Relaxed structures: P63/mmc Ti2GaC(0001) on Fm-3m SrO(100)

5 cells of Ti2GaC(0001) on 3 of SrO(100), with [1-100] along [001]; the film is strained by +0.8% and −3.0% in the plane and +0.7% along its normal. The learned potential PET-MAD placed the film on the substrate, for up to three pairs of terminations. DFT then relaxed up to 6 Å on each side of the interface, with the rest of the substrate held and the rest of the film rigid, and the same atoms of each slab alone.

The interface (10 C, 10 Ga, 21 O, 21 Sr and 20 Ti atoms), relaxed in r2SCAN+rVV10:
82
Lattice="3.6408 3.6408 0 -7.2816 3.6408 0 0 0 43.2" pbc="T T F"
Sr 0 0 6.828
Sr -3.641 3.641 6.828
Sr 0 3.641 6.828
O -1.821 1.816 6.899
O -5.462 5.457 6.899
O -1.821 5.457 6.899
O -0.001 0.001 9.38
Sr -1.82 1.822 9.378
Sr 1.821 1.822 9.378
O -3.642 3.642 9.38
O -0.001 3.642 9.38
Sr -1.82 5.463 9.378
Sr 0 0 11.96
O -1.82 1.82 11.96
O 1.82 1.82 11.96
Sr -3.641 3.641 11.96
Sr 0 3.641 11.96
O -1.82 5.461 11.96
O 0 0 14.534
Sr -1.82 1.82 14.534
Sr 1.82 1.82 14.534
O -3.641 3.641 14.534
O 0 3.641 14.534
Sr -1.82 5.461 14.534
Sr 0 0 17.109
O -1.82 1.82 17.109
O 1.82 1.82 17.109
Sr -3.641 3.641 17.109
Sr 0 3.641 17.109
O -1.82 5.461 17.109
Sr -1.814 1.816 19.598
O -0.037 0.043 19.7
O -3.587 3.591 19.696
O 0.013 3.632 19.713
Sr -5.451 5.456 19.688
Sr -1.811 5.455 19.685
O -1.741 5.381 22.046
O 1.778 1.868 22.064
Sr 0.018 3.619 22.398
Sr -3.728 3.734 22.39
Sr -3.527 7.176 22.384
O -1.725 1.739 23.278
Ti -1.754 1.659 25.176
Ti 1.227 2.343 25.567
Ti -1.029 4.598 25.6
Ti -3.941 3.858 25.682
Ti -3.15 6.705 25.672
C -0.51 2.861 26.639
C -3.421 2.134 26.7
C 2.402 3.593 26.679
C -5.62 4.329 26.795
C -2.686 5.037 26.804
Ti -0.065 1.197 27.847
Ti 0.721 4.086 27.823
Ti -5.104 2.619 27.934
Ti -2.174 3.307 27.86
Ti -4.4 5.55 27.928
Ga -1.704 1.667 30.084
Ga 1.208 2.395 30.084
Ga -3.889 3.852 30.084
Ga -0.976 4.58 30.084
Ga -3.16 6.764 30.084
Ti -0.016 1.172 32.25
Ti -5.113 2.628 32.25
Ti -2.2 3.357 32.25
Ti 0.712 4.085 32.25
Ti -4.385 5.541 32.25
C -3.418 2.138 33.4
C -0.505 2.866 33.4
C 2.408 3.594 33.4
C -5.602 4.322 33.4
C -2.689 5.05 33.4
Ti -1.722 1.649 34.562
Ti 1.19 2.377 34.562
Ti -3.907 3.834 34.562
Ti -0.994 4.562 34.562
Ti -3.179 6.746 34.562
Ga -0.027 1.156 36.706
Ga -5.124 2.613 36.706
Ga -2.211 3.341 36.706
Ga 0.702 4.069 36.706
Ga -4.396 5.525 36.706

The strained slab of P63/mmc Ti2GaC(0001) alone (10 C, 10 Ga and 20 Ti atoms), relaxed in r2SCAN+rVV10:
40
Lattice="3.6408 3.6408 0 -7.2816 3.6408 0 0 0 25.6" pbc="T T F"
Ti -1.642 1.601 7.229
Ti 1.27 2.329 7.229
Ti -3.826 3.786 7.229
Ti -0.914 4.514 7.229
Ti -3.099 6.698 7.229
C -3.338 2.091 8.366
C -0.425 2.82 8.366
C 2.488 3.548 8.366
C -5.522 4.276 8.366
C -2.609 5.004 8.366
Ti 0.065 1.124 9.537
Ti -5.032 2.58 9.537
Ti -2.119 3.308 9.537
Ti 0.793 4.036 9.537
Ti -4.304 5.493 9.537
Ga -1.621 1.626 11.731
Ga 1.291 2.354 11.731
Ga -3.806 3.811 11.731
Ga -0.893 4.539 11.731
Ga -3.078 6.723 11.731
Ti 0.067 1.131 13.896
Ti -5.03 2.587 13.896
Ti -2.118 3.316 13.896
Ti 0.795 4.044 13.896
Ti -4.302 5.5 13.896
C -3.335 2.096 15.046
C -0.422 2.825 15.046
C 2.49 3.553 15.046
C -5.519 4.281 15.046
C -2.607 5.009 15.046
Ti -1.64 1.608 16.209
Ti 1.273 2.336 16.209
Ti -3.824 3.792 16.209
Ti -0.911 4.521 16.209
Ti -3.096 6.705 16.209
Ga 0.056 1.115 18.353
Ga -5.041 2.572 18.353
Ga -2.128 3.3 18.353
Ga 0.784 4.028 18.353
Ga -4.313 5.484 18.353

The interface (10 C, 10 Ga, 21 O, 21 Sr and 20 Ti atoms), relaxed in r2SCAN+rVV10:
82
Lattice="3.6408 3.6408 0 -7.2816 3.6408 0 0 0 43.2" pbc="T T F"
Sr 0 0 6.961
O -1.821 1.816 7.031
Sr -3.641 3.641 6.961
Sr 0 3.641 6.961
O -5.462 5.457 7.031
O -1.821 5.457 7.031
O -0.001 0.001 9.512
Sr -1.82 1.822 9.511
Sr 1.821 1.822 9.511
O -3.642 3.642 9.512
O -0.001 3.642 9.512
Sr -1.82 5.463 9.511
Sr 0 0 12.092
O -1.82 1.82 12.092
O 1.82 1.82 12.092
Sr -3.641 3.641 12.092
Sr 0 3.641 12.092
O -1.82 5.461 12.092
O 0 0 14.666
Sr -1.82 1.82 14.666
Sr 1.82 1.82 14.666
O -3.641 3.641 14.666
O 0 3.641 14.666
Sr -1.82 5.461 14.666
Sr 0 0 17.241
O -1.82 1.82 17.241
O 1.82 1.82 17.241
Sr -3.641 3.641 17.241
Sr 0 3.641 17.241
O -1.82 5.461 17.241
Sr -1.819 1.821 19.751
O 0.001 3.641 19.791
O -3.667 3.684 19.836
Sr -5.454 5.465 19.831
Sr -1.817 5.468 19.831
O -3.597 7.256 19.835
O -1.823 1.818 22.079
Sr -0.037 0.046 22.439
Sr -3.595 3.602 22.441
Sr -0.01 3.632 22.355
O -5.377 5.442 22.617
O -1.841 5.543 22.613
Ga -5.468 5.421 24.789
Ga -1.871 5.452 24.792
Ga -0.681 1.028 25.27
Ga -2.611 2.954 25.274
Ga 0.158 3.798 25.326
Ti -6.198 3.983 27.201
Ti -3.281 4.709 27.205
Ti 1.813 3.258 27.302
Ti -0.369 5.442 27.305
Ti -1.099 2.529 27.393
C -4.499 3.513 28.398
C -3.756 6.411 28.395
C -2.325 1.305 28.5
C 0.615 2.025 28.469
C -1.605 4.245 28.472
Ti -0.601 0.808 29.603
Ti -2.823 3.03 29.605
Ti 0.108 3.738 29.62
Ti -4.97 5.192 29.567
Ti -2.081 5.944 29.567
Ga -1.119 2.509 31.793
Ga 1.794 3.237 31.793
Ga -6.216 3.965 31.793
Ga -3.303 4.693 31.793
Ga -0.39 5.421 31.793
Ti -0.626 0.82 33.962
Ti -2.81 3.004 33.962
Ti 0.103 3.732 33.962
Ti -4.995 5.189 33.962
Ti -2.082 5.917 33.962
C -2.319 1.309 35.112
C 0.594 2.037 35.112
C -4.504 3.494 35.112
C -1.591 4.222 35.112
C -3.776 6.406 35.112
Ti -1.104 2.524 36.274
Ti 1.809 3.252 36.274
Ti -6.201 3.98 36.274
Ti -3.288 4.708 36.274
Ti -0.375 5.436 36.274

The strained slab of P63/mmc Ti2GaC(0001) alone (10 C, 10 Ga and 20 Ti atoms), relaxed in r2SCAN+rVV10:
40
Lattice="3.6408 3.6408 0 -7.2816 3.6408 0 0 0 25.6" pbc="T T F"
Ga -0.586 0.868 7.216
Ga -2.77 3.053 7.216
Ga 0.142 3.781 7.216
Ga -4.955 5.237 7.216
Ga -2.042 5.965 7.216
Ti -1.079 2.552 9.363
Ti 1.834 3.28 9.363
Ti -6.176 4.008 9.363
Ti -3.263 4.736 9.363
Ti -0.351 5.464 9.363
C -2.295 1.338 10.533
C 0.617 2.066 10.533
C -4.48 3.522 10.533
C -1.567 4.25 10.533
C -3.752 6.435 10.533
Ti -0.6 0.851 11.672
Ti -2.784 3.035 11.672
Ti 0.128 3.764 11.672
Ti -4.969 5.22 11.672
Ti -2.056 5.948 11.672
Ga -1.098 2.534 13.871
Ga 1.815 3.263 13.871
Ga -6.195 3.991 13.871
Ga -3.282 4.719 13.871
Ga -0.369 5.447 13.871
Ti -0.605 0.845 16.04
Ti -2.789 3.03 16.04
Ti 0.123 3.758 16.04
Ti -4.974 5.214 16.04
Ti -2.061 5.942 16.04
C -2.298 1.335 17.19
C 0.614 2.063 17.19
C -4.483 3.519 17.19
C -1.57 4.247 17.19
C -3.755 6.432 17.19
Ti -1.083 2.55 18.352
Ti 1.83 3.278 18.352
Ti -6.18 4.006 18.352
Ti -3.267 4.734 18.352
Ti -0.355 5.462 18.352
